Relaxed structures from a DFT study of the intrinsic stacking fault on (111) in a random diamond-cubic Ge0.917Sn0.083 alloy

They can include metastable forms and reference structures, such as a clean host or a free molecule. Learned potentials proposed many of the starting structures, and made any amorphous part.

The alloy (Ge132Sn12), relaxed in r2SCAN:
144
Lattice="12.2058 -7.047 0 0 14.094 0 0 -2.349 19.9659" pbc="T T T"
Ge 8.106 4.714 0.287
Ge 10.155 -5.853 0.409
Ge 8.152 -2.399 0.433
Ge 4.138 -2.279 0.441
Ge 2.024 1.174 0.414
Ge 6.068 1.211 0.417
Sn 10.198 1.19 0.436
Ge 0.006 4.639 0.396
Ge 4.101 4.651 0.404
Ge 2.064 8.121 0.437
Ge 6.098 8.235 0.397
Ge 12.092 4.807 0.472
Ge 10.172 -5.859 2.902
Ge 8.137 -2.38 2.899
Ge 12.104 -2.418 2.85
Ge 4.071 -2.302 2.886
Ge 2.021 1.182 2.891
Ge 6.098 1.157 2.889
Ge 4.146 4.627 2.872
Sn 8.182 4.664 2.893
Ge 2.035 8.324 2.895
Ge 6.085 8.264 2.88
Ge 0.001 11.784 2.936
Ge 10.219 1.134 3.04
Ge 6.111 -1.18 3.613
Ge 8.133 -4.712 3.743
Ge 12.189 -4.713 3.729
Ge 2.043 -1.157 3.716
Ge 4.069 2.308 3.727
Sn 2.005 5.851 3.732
Ge 6.059 5.935 3.701
Ge 4.073 9.469 3.698
Ge 10.156 -1.226 3.753
Ge 8.151 2.207 3.797
Ge 10.267 5.942 3.793
Ge 0.009 9.44 3.775
Ge 6.187 5.844 6.143
Ge 8.148 -4.74 6.225
Ge 12.178 -4.72 6.22
Ge 1.985 -1.152 6.196
Ge 10.196 -1.207 6.228
Sn 6.115 -1.134 6.219
Ge 8.187 2.326 6.247
Ge 4.021 2.368 6.199
Ge 10.214 5.877 6.246
Ge 0.032 9.402 6.246
Ge 4.051 9.483 6.177
Ge 1.909 5.79 6.322
Ge 6.117 3.507 6.882
Ge 10.202 3.536 7.042
Ge 8.187 7.011 7.026
Ge 12.199 -7.04 7.061
Ge 6.117 -3.596 7.054
Ge 10.162 -3.54 7.064
Ge 8.268 0.028 7.108
Ge 12.17 0.004 7.082
Ge 3.941 0.054 7.064
Ge 1.983 3.478 7.083
Sn 4.049 7.027 7.084
Ge 2.035 10.617 7.053
Ge 12.202 -7.046 9.535
Ge 6.103 -3.518 9.513
Ge 10.188 -3.542 9.544
Ge 3.923 -0.072 9.518
Ge 10.215 3.526 9.526
Sn 6.101 3.651 9.475
Ge 8.185 7.078 9.5
Ge 2.02 10.571 9.532
Ge 8.282 -0.089 9.553
Ge 1.99 3.501 9.556
Ge 0.002 7.049 9.556
Ge 4.021 7.097 9.683
Ge 10.201 -5.862 10.346
Ge 4.04 -2.388 10.35
Ge 6.128 8.232 10.252
Ge 8.167 -2.404 10.391
Ge 12.19 -2.349 10.367
Sn 6.099 1.059 10.405
Ge 1.989 1.165 10.412
Ge 10.211 1.187 10.398
Ge 3.94 4.75 10.42
Ge 8.264 4.775 10.384
Ge 1.981 8.266 10.392
Ge 0.015 11.758 10.361
Ge 10.26 -5.87 12.839
Sn 6.219 8.284 12.837
Ge 4.044 -2.315 12.853
Ge 8.166 -2.305 12.912
Ge 2.027 1.146 12.902
Ge 10.154 1.197 12.884
Ge 4.035 4.535 12.876
Ge 0.006 4.691 12.865
Ge 8.177 4.665 12.864
Ge 12.196 4.726 12.864
Ge 1.882 8.296 12.871
Ge 6.103 1.143 13.022
Ge 8.31 6.989 13.638
Ge 10.196 -3.538 13.701
Ge 6.091 -3.374 13.736
Ge 0.028 -0.006 13.727
Ge 4.044 -0.001 13.749
Ge 8.167 0.031 13.737
Ge 12.138 -0.011 13.696
Ge 2.006 3.464 13.731
Ge 6.123 3.51 13.733
Ge 10.198 3.525 13.714
Ge 2.008 10.623 13.705
Sn 3.971 6.984 13.759
Ge 10.31 -3.561 16.194
Ge 5.956 -3.523 16.202
Ge 0.053 -0.014 16.234
Ge 4.049 -0.012 16.235
Ge 12.191 -0.019 16.182
Ge 8.159 0.113 16.211
Ge 2.072 3.503 16.225
Ge 6.084 3.53 16.239
Ge 10.193 3.532 16.21
Sn 8.144 7.06 16.238
Ge 2 10.599 16.2
Ge 4.004 7.022 16.37
Ge 6.076 1.181 17.011
Ge 10.215 1.211 17.018
Ge 0.078 4.694 17.037
Ge 1.971 8.248 16.955
Ge 10.302 -5.845 17.09
Sn 8.135 -2.367 17.064
Ge 4.001 -2.33 17.08
Ge 2.055 1.172 17.076
Ge 8.139 4.594 17.093
Ge 4.065 4.675 17.116
Ge 12.196 4.704 17.067
Ge 5.977 8.276 17.105
Ge 10.19 -5.868 19.543
Ge 6.102 1.165 19.477
Ge 10.157 1.296 19.474
Ge 0.094 4.601 19.512
Ge 8.127 4.712 19.549
Sn 1.991 8.244 19.548
Ge 4.058 -2.318 19.561
Ge 2.052 1.153 19.559
Ge 4.099 4.644 19.59
Ge 12.186 4.75 19.554
Ge 6.106 8.239 19.573
Ge 8.038 -2.413 19.661

The alloy (Ge132Sn12), relaxed in r2SCAN:
144
Lattice="12.2058 -7.047 0 0 14.094 0 2.0343 1.1745 19.9675" pbc="T T T"
Ge 8.108 4.718 0.278
Ge 8.154 -2.396 0.444
Ge 12.206 -2.416 0.381
Ge 4.136 -2.277 0.441
Ge 2.028 1.164 0.406
Ge 6.066 1.2 0.425
Sn 10.191 1.188 0.439
Ge 4.099 4.652 0.393
Ge 2.064 8.112 0.437
Ge 6.096 8.228 0.403
Ge 10.154 8.24 0.421
Ge 12.089 4.8 0.469
Ge 12.101 -2.422 2.837
Ge 8.139 -2.377 2.909
Ge 6.097 1.149 2.897
Ge 2.026 1.177 2.885
Ge 4.144 4.629 2.862
Sn 8.185 4.67 2.882
Ge 12.204 4.735 2.935
Ge 10.173 8.235 2.912
Ge 2.033 8.321 2.895
Ge 6.084 8.26 2.883
Ge 4.07 11.796 2.887
Ge 10.215 1.135 3.044
Ge 6.111 -1.184 3.63
Ge 12.198 -4.712 3.723
Ge 4.072 2.313 3.723
Sn 2.001 5.849 3.726
Ge 6.06 5.932 3.694
Ge 8.132 9.385 3.747
Ge 4.072 9.472 3.692
Ge 2.04 12.936 3.719
Ge 10.162 -1.224 3.756
Ge 8.148 2.219 3.793
Ge 12.213 2.394 3.774
Ge 10.268 5.941 3.799
Ge 6.189 5.845 6.132
Ge 12.192 -4.717 6.214
Ge 10.205 -1.203 6.23
Sn 6.118 -1.141 6.239
Ge 8.185 2.344 6.241
Ge 4.028 2.377 6.196
Ge 12.235 2.361 6.247
Ge 8.149 9.359 6.229
Ge 4.049 9.488 6.169
Ge 1.984 12.942 6.199
Ge 1.907 5.795 6.317
Ge 10.216 5.879 6.253
Ge 6.116 3.518 6.899
Ge 8.182 7.011 7.018
Ge 10.175 -3.544 7.055
Ge 8.276 0.046 7.087
Ge 12.174 0.013 7.088
Ge 3.94 0.06 7.057
Ge 1.993 3.485 7.082
Ge 10.199 3.538 7.057
Sn 4.051 7.028 7.062
Ge 12.2 7.059 7.065
Ge 6.109 10.485 7.073
Ge 2.033 10.613 7.056
Ge 10.201 -3.551 9.53
Ge 3.914 -0.064 9.508
Ge 8.292 -0.065 9.524
Ge 10.21 3.526 9.549
Sn 6.097 3.665 9.5
Ge 8.175 7.071 9.489
Ge 12.196 7.051 9.54
Ge 2.019 10.562 9.537
Ge 6.091 10.56 9.538
Ge 12.217 0.011 9.564
Ge 2.002 3.513 9.554
Ge 4.031 7.092 9.655
Ge 8.175 -2.387 10.3
Ge 6.128 8.202 10.285
Ge 10.178 8.217 10.344
Ge 4.022 11.719 10.349
Ge 12.201 -2.342 10.353
Sn 6.098 1.06 10.382
Ge 1.984 1.181 10.406
Ge 10.219 1.184 10.429
Ge 12.224 4.71 10.361
Ge 8.263 4.789 10.414
Ge 2.011 8.251 10.4
Ge 3.936 4.773 10.452
Ge 8.246 -2.258 12.77
Ge 12.239 -2.343 12.845
Ge 10.204 8.209 12.841
Ge 3.948 11.837 12.844
Ge 2.011 1.198 12.893
Ge 10.188 1.192 12.933
Ge 4.015 4.645 12.929
Ge 8.182 4.67 12.904
Ge 12.192 4.715 12.862
Sn 6.126 8.088 12.882
Ge 1.997 8.224 12.888
Ge 6.092 1.164 12.994
Ge 10.201 -3.513 13.569
Ge 8.154 0.017 13.717
Ge 12.208 -0.017 13.713
Ge 4.015 0.051 13.736
Ge 2.005 3.503 13.747
Ge 6.105 3.535 13.724
Ge 10.202 3.529 13.712
Ge 12.221 7.057 13.704
Ge 1.993 10.575 13.695
Ge 3.95 6.957 13.766
Ge 8.285 6.963 13.792
Sn 6.119 10.694 13.754
Sn 10.15 -3.506 16.195
Ge 4.02 0.016 16.22
Ge 8.011 -0.047 16.194
Ge 12.342 -0.042 16.202
Ge 2.076 3.505 16.247
Ge 6.102 3.526 16.218
Ge 10.186 3.636 16.193
Ge 4.091 7.024 16.244
Ge 12.222 7.053 16.204
Ge 2.024 10.556 16.183
Ge 8.148 7.029 16.273
Ge 6.062 10.574 16.367
Ge 6.049 1.186 17.042
Ge 8.119 4.691 17.038
Ge 12.244 4.731 17.008
Ge 2.104 8.222 17.047
Ge 4.01 11.764 16.969
Ge 12.315 -2.331 17.081
Ge 2.015 1.176 17.077
Sn 10.166 1.157 17.055
Ge 4.092 4.688 17.074
Ge 10.184 8.133 17.094
Ge 6.108 8.204 17.083
Ge 8.024 -2.303 17.155
Ge 12.212 -2.352 19.538
Ge 6.099 1.203 19.536
Ge 8.14 4.678 19.496
Ge 12.188 4.815 19.467
Ge 2.122 8.126 19.519
Ge 10.167 8.246 19.55
Ge 8.145 -2.334 19.608
Ge 2.009 1.222 19.561
Ge 4.087 4.667 19.556
Ge 6.135 8.171 19.569
Sn 4.027 11.759 19.559
Ge 10.069 1.11 19.656

The alloy (Ge132Sn12), relaxed in r2SCAN:
144
Lattice="12.2058 -7.047 0 0 14.094 0 -2.0343 1.1745 19.9649" pbc="T T T"
Ge 8.11 4.718 0.269
Ge 10.156 -5.862 0.405
Ge 8.156 -2.398 0.432
Ge 2.033 1.17 0.419
Ge 6.071 1.2 0.422
Sn 10.195 1.177 0.437
Ge 0.009 4.633 0.39
Ge 4.101 4.651 0.399
Ge 2.066 8.12 0.449
Ge 6.1 8.225 0.405
Ge 4.134 -2.277 0.453
Ge 12.1 4.798 0.468
Ge -0.102 4.627 2.844
Ge 10.173 -5.863 2.899
Ge 8.139 -2.378 2.898
Ge 4.067 -2.299 2.897
Ge 2.027 1.18 2.896
Ge 6.098 1.15 2.894
Ge 4.146 4.629 2.866
Sn 8.186 4.669 2.876
Ge 2.034 8.326 2.904
Ge 6.087 8.257 2.886
Ge 0.003 11.782 2.935
Ge 10.215 1.131 3.042
Ge 6.111 -1.184 3.624
Ge 2.038 -1.156 3.731
Ge -0.013 2.335 3.723
Ge 4.072 2.316 3.727
Sn 2.003 5.85 3.727
Ge 6.062 5.929 3.699
Ge 8.135 9.383 3.736
Ge 4.072 9.472 3.7
Ge 10.156 -1.226 3.755
Ge 8.146 2.216 3.791
Ge 10.266 5.941 3.793
Ge 0.004 9.441 3.778
Ge 6.19 5.84 6.138
Ge 10.193 -1.205 6.228
Sn 6.114 -1.14 6.231
Ge -0.022 2.332 6.214
Ge 8.179 2.337 6.242
Ge 4.022 2.383 6.199
Ge 10.21 5.88 6.248
Ge 8.15 9.356 6.215
Ge 4.048 9.49 6.177
Ge 1.98 12.944 6.213
Ge 1.906 5.794 6.316
Ge 0.024 9.405 6.251
Ge 6.115 3.513 6.908
Ge 10.192 3.539 7.047
Ge 8.182 7.016 7.024
Ge 10.168 -3.543 7.053
Ge -0.015 0.016 7.067
Ge 8.266 0.039 7.099
Ge 3.943 0.068 7.054
Ge 1.985 3.488 7.09
Sn 4.054 7.027 7.057
Ge -0.037 7.051 7.078
Ge 6.121 10.485 7.058
Ge 2.028 10.612 7.07
Ge 10.196 -3.549 9.527
Ge 3.928 -0.052 9.501
Ge 8.286 -0.075 9.541
Ge -0.02 0.011 9.541
Ge 10.204 3.529 9.532
Sn 6.097 3.654 9.512
Ge 8.175 7.082 9.5
Ge 6.114 10.558 9.517
Ge 1.992 3.515 9.568
Ge 0.007 7.041 9.55
Ge 4.038 7.088 9.647
Ge 2.015 10.559 9.556
Ge 8.186 -2.397 10.341
Ge 6.123 8.212 10.291
Ge 4.052 11.722 10.298
Ge 10.176 -5.858 10.363
Sn 6.106 1.056 10.433
Ge 1.984 1.175 10.397
Ge 10.223 1.183 10.396
Ge -0.025 4.696 10.377
Ge 8.263 4.795 10.404
Ge 2.005 8.225 10.381
Ge 0 11.766 10.354
Ge 3.935 4.773 10.452
Ge 8.203 -2.305 12.837
Ge 4.144 -2.241 12.769
Ge -0.094 11.809 12.847
Ge 10.19 -5.85 12.866
Ge 2.02 1.176 12.879
Ge 10.191 1.18 12.883
Ge -0.02 4.673 12.882
Ge 4.023 4.653 12.928
Ge 8.159 4.702 12.889
Ge 1.985 8.098 12.856
Sn 6.11 8.218 12.898
Ge 6.118 1.179 13.061
Ge 6.14 -3.361 13.607
Ge 10.17 -3.527 13.723
Ge -0.011 0.039 13.698
Ge 4.037 0.025 13.723
Ge 8.195 0.004 13.736
Ge 1.998 3.496 13.729
Ge 10.155 3.51 13.698
Ge 6.11 3.566 13.716
Ge -0.029 7.002 13.722
Sn 2.058 10.57 13.718
Ge 3.967 6.965 13.772
Ge 8.259 7.007 13.77
Sn 6.084 -3.472 16.219
Ge 10.225 -3.541 16.232
Ge 3.91 -0.047 16.199
Ge 8.293 -0.044 16.218
Ge 2.021 3.506 16.22
Ge 10.169 3.502 16.184
Ge 6.113 3.654 16.197
Ge 0.043 7.024 16.22
Ge 8.182 7.045 16.244
Ge -0.034 14.112 16.194
Ge 4.023 7.029 16.26
Ge 1.995 10.548 16.345
Ge -0.047 11.763 16.946
Sn 6.091 1.156 17.029
Ge 10.262 1.171 17.047
Ge 4.035 4.692 17.032
Ge 8.183 4.721 17.025
Ge 6.099 8.13 17.046
Ge 10.175 -5.867 17.08
Ge 8.266 -2.332 17.093
Ge 1.969 1.183 17.065
Ge 0.026 4.691 17.067
Ge 2.024 8.204 17.117
Ge 3.936 11.791 17.158
Ge 8.155 -2.354 19.543
Ge 4.068 4.678 19.491
Ge 8.125 4.806 19.478
Ge -1.934 8.124 19.519
Ge 6.092 8.242 19.517
Sn -0.033 11.76 19.542
Ge 10.161 -5.823 19.562
Ge 4.068 -2.336 19.609
Ge 6 1.108 19.636
Ge 2.027 1.202 19.551
Ge 0.021 4.67 19.553
Ge 2.061 8.173 19.591

The alloy (Ge132Sn12), relaxed in r2SCAN:
144
Lattice="12.2058 -7.047 0 0 14.094 0 2.0343 1.1745 19.9661" pbc="T T T"
Ge 8.117 4.72 0.285
Ge 12.182 -2.434 0.382
Ge 4.154 -2.27 0.443
Ge 2.028 1.165 0.416
Ge 6.071 1.208 0.433
Ge 4.094 4.649 0.405
Ge 2.054 8.117 0.446
Ge 6.102 8.232 0.394
Ge 10.162 8.238 0.437
Ge 8.153 -2.398 0.45
Sn 10.182 1.191 0.455
Ge 12.101 4.798 0.468
Ge 12.087 -2.434 2.841
Ge 8.136 -2.379 2.912
Ge 2.024 1.176 2.895
Ge 6.097 1.153 2.904
Ge 4.14 4.626 2.871
Sn 8.185 4.669 2.891
Ge 12.209 4.731 2.934
Ge 10.178 8.234 2.924
Ge 2.028 8.324 2.901
Ge 6.084 8.261 2.879
Ge 4.077 11.793 2.889
Ge 10.21 1.137 3.058
Ge 6.111 -1.183 3.633
Ge 12.195 -4.716 3.742
Ge 4.067 2.312 3.732
Sn 1.99 5.845 3.72
Ge 6.055 5.933 3.697
Ge 8.13 9.382 3.748
Ge 4.07 9.468 3.696
Ge 2.042 12.931 3.719
Ge 10.152 -1.228 3.759
Ge 8.143 2.218 3.807
Ge 12.21 2.394 3.787
Ge 10.271 5.936 3.799
Ge 6.186 5.846 6.138
Ge 12.187 -4.718 6.232
Ge 10.192 -1.208 6.23
Sn 6.116 -1.139 6.24
Ge 4.022 2.38 6.203
Ge 8.147 9.355 6.229
Ge 4.047 9.484 6.175
Ge 1.984 12.937 6.2
Ge 8.181 2.339 6.255
Ge 12.233 2.358 6.262
Ge 1.9 5.793 6.313
Ge 10.22 5.874 6.252
Ge 6.114 3.519 6.904
Ge 8.19 7.009 7.018
Ge 10.167 -3.543 7.065
Ge 8.271 0.04 7.105
Ge 12.162 0.003 7.083
Ge 3.939 0.062 7.052
Ge 1.989 3.49 7.095
Ge 10.197 3.538 7.065
Sn 4.046 7.025 7.071
Ge 12.203 7.054 7.071
Ge 6.112 10.487 7.067
Ge 2.036 10.613 7.073
Ge 10.193 -3.548 9.543
Ge 3.92 -0.062 9.497
Ge 8.287 -0.072 9.546
Sn 6.099 3.665 9.503
Ge 12.206 7.049 9.546
Ge 8.189 7.073 9.489
Ge 6.099 10.56 9.527
Ge 12.197 -0.003 9.554
Ge 1.997 3.518 9.571
Ge 10.208 3.528 9.556
Ge 2.025 10.565 9.56
Ge 4.024 7.089 9.669
Ge 8.166 -2.396 10.335
Ge 6.133 8.202 10.259
Ge 10.198 8.226 10.349
Ge 4.046 11.727 10.348
Ge 12.186 -2.348 10.375
Sn 6.093 1.062 10.383
Ge 1.995 1.182 10.4
Ge 10.213 1.186 10.427
Ge 12.222 4.709 10.37
Ge 8.26 4.792 10.415
Ge 1.98 8.238 10.38
Ge 3.942 4.768 10.458
Ge 8.158 -2.308 12.806
Ge 1.882 8.166 12.833
Sn 6.229 8.154 12.831
Ge 10.249 8.215 12.827
Ge 4.064 11.902 12.82
Ge 12.197 -2.368 12.857
Ge 2.029 1.203 12.865
Ge 10.161 1.178 12.908
Ge 4.032 4.668 12.918
Ge 8.18 4.677 12.886
Ge 12.207 4.709 12.852
Ge 6.097 1.184 12.981
Ge 8.307 9.473 13.62
Ge 12.23 -4.698 13.689
Ge 6.137 -1.157 13.716
Ge 10.179 -1.182 13.662
Ge 4.041 2.334 13.741
Ge 8.136 2.35 13.69
Ge 12.17 2.371 13.707
Ge 1.996 5.851 13.717
Ge 10.185 5.887 13.707
Sn 3.972 9.448 13.71
Ge 2.01 12.98 13.658
Ge 6.113 5.723 13.75
Ge 10.177 -1.269 16.149
Ge 2.056 12.958 16.145
Ge 12.254 -4.726 16.19
Ge 6.109 -1.145 16.203
Ge 4.031 2.353 16.232
Ge 8.032 2.417 16.161
Ge 12.317 2.41 16.193
Ge 6.059 5.834 16.236
Ge 2.013 5.868 16.216
Ge 10.203 5.857 16.204
Sn 8.15 9.387 16.23
Ge 4.049 9.39 16.318
Ge 4.068 11.771 16.945
Ge 12.2 -2.394 17.02
Ge 6.06 1.205 17.034
Sn 10.167 1.187 17.04
Ge 8.125 4.724 17.02
Ge 12.27 4.734 16.989
Ge 8.129 -2.249 17.101
Ge 2.048 1.168 17.053
Ge 4.036 4.676 17.061
Ge 6.014 8.147 17.102
Ge 2.05 8.203 17.068
Ge 10.296 8.171 17.08
Ge 12.184 -2.372 19.514
Ge 6.104 1.215 19.545
Ge 8.143 4.688 19.498
Ge 12.199 4.815 19.466
Ge 2.105 8.111 19.547
Ge 8.157 -2.328 19.584
Ge 2.014 1.22 19.559
Ge 4.074 4.669 19.562
Ge 6.125 8.168 19.592
Ge 10.186 8.247 19.554
Sn 4.05 11.769 19.552
Ge 10.065 1.107 19.657

The alloy (Ge132Sn12), relaxed in r2SCAN:
144
Lattice="12.2058 -7.047 0 0 14.094 0 -2.0343 1.1745 19.9664" pbc="T T T"
Ge 8.106 4.717 0.281
Ge 10.156 -5.859 0.402
Ge 4.147 -2.281 0.433
Ge 2.041 1.172 0.432
Ge 6.071 1.208 0.432
Sn 10.19 1.186 0.438
Ge -0.006 4.631 0.388
Ge 4.088 4.655 0.404
Ge 6.089 8.23 0.418
Ge 8.141 -2.391 0.456
Ge 12.118 4.782 0.472
Ge 2.054 8.123 0.459
Ge -0.108 4.623 2.845
Ge 10.176 -5.862 2.9
Ge 8.13 -2.376 2.915
Ge 4.075 -2.305 2.882
Ge 2.033 1.182 2.905
Ge 6.099 1.154 2.905
Ge 4.142 4.63 2.872
Sn 8.184 4.668 2.886
Ge 2.03 8.327 2.912
Ge 6.081 8.26 2.895
Ge 0.014 11.771 2.938
Ge 10.215 1.133 3.045
Ge 6.107 -1.182 3.632
Ge 2.05 -1.161 3.722
Ge -0.01 2.332 3.731
Ge 4.075 2.317 3.739
Sn 1.999 5.848 3.73
Ge 6.06 5.931 3.705
Ge 8.135 9.382 3.744
Ge 4.072 9.471 3.705
Ge 10.155 -1.227 3.756
Ge 8.15 2.216 3.802
Ge 10.275 5.936 3.785
Ge 0.005 9.437 3.79
Ge 6.189 5.842 6.146
Ge 10.193 -1.206 6.226
Sn 6.111 -1.139 6.239
Ge -0.02 2.329 6.224
Ge 4.024 2.382 6.209
Ge 10.219 5.875 6.241
Ge 8.15 9.354 6.227
Ge 4.049 9.487 6.18
Ge 1.99 12.94 6.204
Ge 8.184 2.338 6.252
Ge 1.905 5.793 6.32
Ge 0.026 9.403 6.262
Ge 6.115 3.514 6.912
Ge 8.189 7.009 7.021
Ge 10.167 -3.54 7.059
Ge -0.005 0.005 7.062
Ge 8.265 0.039 7.098
Ge 3.941 0.067 7.065
Ge 1.985 3.489 7.098
Ge 10.197 3.541 7.061
Ge -0.042 7.049 7.082
Sn 4.049 7.029 7.071
Ge 6.114 10.488 7.068
Ge 2.032 10.614 7.068
Ge 10.191 -3.543 9.536
Ge 3.924 -0.055 9.514
Ge 8.278 -0.073 9.539
Sn 6.094 3.656 9.512
Ge 8.183 7.073 9.495
Ge 6.102 10.562 9.53
Ge -0.005 14.091 9.535
Ge 1.987 3.517 9.576
Ge 10.207 3.531 9.551
Ge -0.008 7.042 9.552
Ge 2.017 10.564 9.551
Ge 4.023 7.094 9.664
Ge 10.199 -5.864 10.334
Ge 8.171 -2.392 10.341
Ge 6.128 8.207 10.27
Ge 4.041 11.722 10.331
Sn 6.102 1.061 10.425
Ge 1.982 1.176 10.401
Ge 10.209 1.183 10.401
Ge -0.027 4.701 10.385
Ge 8.258 4.786 10.412
Ge 1.98 8.24 10.376
Ge 0.017 11.755 10.376
Ge 3.936 4.775 10.45
Ge 10.255 -5.87 12.805
Ge 8.169 -2.308 12.816
Ge 4.056 -2.201 12.796
Ge 1.886 8.17 12.829
Sn 6.217 8.165 12.847
Ge 2.015 1.196 12.865
Ge 10.162 1.171 12.87
Ge -0.016 4.686 12.872
Ge 4.027 4.68 12.906
Ge 8.185 4.672 12.882
Ge 0.009 11.752 12.862
Ge 6.115 1.177 13.036
Ge 8.315 -4.626 13.61
Ge 6.121 -1.196 13.707
Ge 10.18 -1.16 13.691
Ge 2.028 -1.122 13.676
Ge 4.026 2.342 13.701
Ge 8.183 2.35 13.72
Ge 0.017 2.355 13.702
Ge 6.118 5.722 13.738
Ge 1.991 5.862 13.72
Ge 10.186 5.902 13.675
Ge -0.05 9.397 13.687
Sn 3.956 9.462 13.74
Sn 8.175 -4.716 16.218
Ge 6.079 -1.299 16.182
Ge 2.062 -1.163 16.175
Ge 10.178 -1.144 16.198
Ge 0.009 2.349 16.211
Ge 3.939 2.403 16.166
Ge 8.264 2.412 16.205
Ge 6.079 5.817 16.223
Ge 1.994 5.896 16.219
Ge 10.217 5.892 16.157
Ge 0.031 9.39 16.172
Ge 3.994 9.377 16.357
Ge 0.023 11.738 16.89
Ge 2.011 1.175 17.047
Sn 6.082 1.182 17.024
Ge 10.247 1.188 17.03
Ge -0.014 4.693 17.049
Ge 4.012 4.7 17.016
Ge 8.193 4.751 17.006
Ge 10.293 -5.937 17.109
Ge 8.15 -2.259 17.079
Ge 1.984 8.207 17.103
Ge 6.007 8.161 17.065
Ge 4.049 11.725 17.095
Ge 8.123 -2.339 19.548
Ge 4.058 4.686 19.494
Ge 8.13 4.821 19.479
Ge -1.94 8.123 19.52
Ge 6.08 8.242 19.545
Sn -0.011 11.75 19.51
Ge 10.18 -5.839 19.592
Ge 4.083 -2.342 19.585
Ge 5.995 1.111 19.646
Ge 2.037 1.207 19.553
Ge 0.008 4.669 19.556
Ge 2.043 8.179 19.598

The alloy (Ge132Sn12), relaxed in r2SCAN:
144
Lattice="12.2058 -7.047 0 0 14.094 0 0 -2.349 19.9665" pbc="T T T"
Ge 8.107 4.729 0.265
Ge 10.158 -5.869 0.437
Ge 8.146 -2.409 0.414
Ge 12.202 -2.421 0.388
Ge 4.144 -2.288 0.422
Ge 2.021 1.173 0.432
Ge 4.096 4.659 0.391
Ge 6.095 8.218 0.426
Ge 6.068 1.224 0.456
Sn 10.201 1.192 0.456
Ge 12.099 4.796 0.467
Ge 2.058 8.108 0.456
Ge 12.097 -2.423 2.844
Ge 10.174 -5.866 2.924
Ge 8.133 -2.382 2.887
Ge 4.075 -2.307 2.873
Ge 2.019 1.184 2.906
Ge 6.096 1.163 2.919
Ge 4.142 4.634 2.862
Sn 8.183 4.676 2.876
Ge 2.033 8.319 2.912
Ge 6.083 8.254 2.9
Ge 0.006 11.78 2.934
Ge 10.222 1.139 3.058
Ge 6.11 -1.183 3.618
Ge 8.131 -4.709 3.748
Ge 12.189 -4.709 3.742
Ge 2.048 -1.161 3.715
Ge 10.151 -1.227 3.75
Ge 4.065 2.323 3.734
Sn 1.997 5.845 3.733
Ge 6.058 5.93 3.707
Ge 4.073 9.472 3.703
Ge 8.152 2.225 3.801
Ge 10.271 5.935 3.798
Ge 0.011 9.444 3.789
Ge 6.188 5.843 6.145
Ge 8.147 -4.737 6.232
Ge 12.183 -4.714 6.232
Ge 1.989 -1.155 6.196
Ge 10.191 -1.209 6.225
Sn 6.113 -1.142 6.227
Ge 4.021 2.386 6.204
Ge 10.219 5.874 6.25
Ge 4.05 9.487 6.182
Ge 8.186 2.341 6.25
Ge 1.903 5.79 6.323
Ge 0.029 9.406 6.262
Ge 6.117 3.514 6.902
Ge 3.942 0.065 7.049
Ge 8.19 7.007 7.022
Ge 6.114 -3.605 7.076
Ge 10.163 -3.542 7.072
Ge -0.001 0.007 7.061
Ge 8.265 0.036 7.095
Ge 12.163 0.001 7.081
Ge 1.986 3.485 7.104
Ge 10.199 3.539 7.064
Sn 4.046 7.026 7.071
Ge 2.035 10.613 7.07
Ge 6.102 -3.533 9.541
Ge 3.924 -0.057 9.497
Ge 8.28 -0.079 9.537
Ge 0.004 -0.001 9.534
Sn 6.102 3.659 9.499
Ge 8.188 7.068 9.494
Ge 10.187 -3.549 9.551
Ge 12.198 -0.005 9.554
Ge 1.992 3.509 9.581
Ge 10.209 3.53 9.551
Ge 2.02 10.561 9.552
Ge 4.017 7.086 9.666
Ge 10.204 -5.875 10.342
Ge 4.037 -2.365 10.331
Ge 6.126 8.198 10.256
Ge 8.169 -2.39 10.367
Ge 12.182 -2.351 10.378
Sn 6.099 1.065 10.396
Ge 1.994 1.17 10.413
Ge 10.206 1.186 10.401
Ge 3.945 4.764 10.446
Ge 8.261 4.786 10.42
Ge 1.979 8.24 10.389
Ge 0.019 11.76 10.363
Ge 10.26 -5.889 12.817
Ge 4.045 -2.183 12.795
Sn 6.22 8.15 12.826
Ge 1.887 8.179 12.847
Ge 0.005 11.764 12.843
Ge 12.198 -2.366 12.858
Ge 8.166 -2.297 12.853
Ge 2.027 1.19 12.886
Ge 10.156 1.185 12.869
Ge 4.039 4.665 12.901
Ge 8.184 4.669 12.895
Ge 6.106 1.193 12.997
Ge 8.313 -4.641 13.589
Ge 6.096 -1.156 13.704
Ge 2.007 -1.131 13.701
Ge 10.206 -1.145 13.686
Ge 4.04 2.338 13.737
Ge 8.158 2.344 13.718
Ge 0.023 2.351 13.695
Ge 12.145 2.382 13.672
Ge 6.116 5.717 13.749
Ge 2.008 5.846 13.694
Ge 10.191 5.88 13.707
Sn 3.982 9.476 13.715
Ge 0.007 9.445 16.15
Sn 8.156 -4.814 16.182
Ge 2.014 -1.171 16.213
Ge 5.964 -1.113 16.174
Ge 10.3 -1.085 16.182
Ge 0.037 2.335 16.199
Ge 4.034 2.366 16.225
Ge 8.146 2.361 16.208
Ge 6.068 5.797 16.237
Ge 10.211 5.829 16.204
Ge 2.054 5.866 16.18
Ge 4.026 9.413 16.327
Ge 1.982 8.216 16.933
Ge 6.071 1.209 16.993
Ge 10.224 1.244 16.993
Ge 0.057 4.686 17.024
Ge 8.149 4.714 17.044
Ge 10.302 -5.973 17.077
Ge 4.021 -2.325 17.099
Sn 8.129 -2.224 17.096
Ge 2.048 1.164 17.054
Ge 4.043 4.678 17.071
Ge 5.989 8.12 17.085
Ge 0.016 11.736 17.05
Ge 10.185 -5.906 19.545
Ge 6.101 1.168 19.479
Ge 10.159 1.295 19.468
Ge 0.088 4.594 19.518
Ge 8.13 4.738 19.535
Sn 1.994 8.219 19.542
Ge 4.067 -2.3 19.589
Ge 2.048 1.147 19.557
Ge 4.092 4.66 19.575
Ge 12.191 4.742 19.559
Ge 6.107 8.195 19.571
Ge 8.031 -2.397 19.695
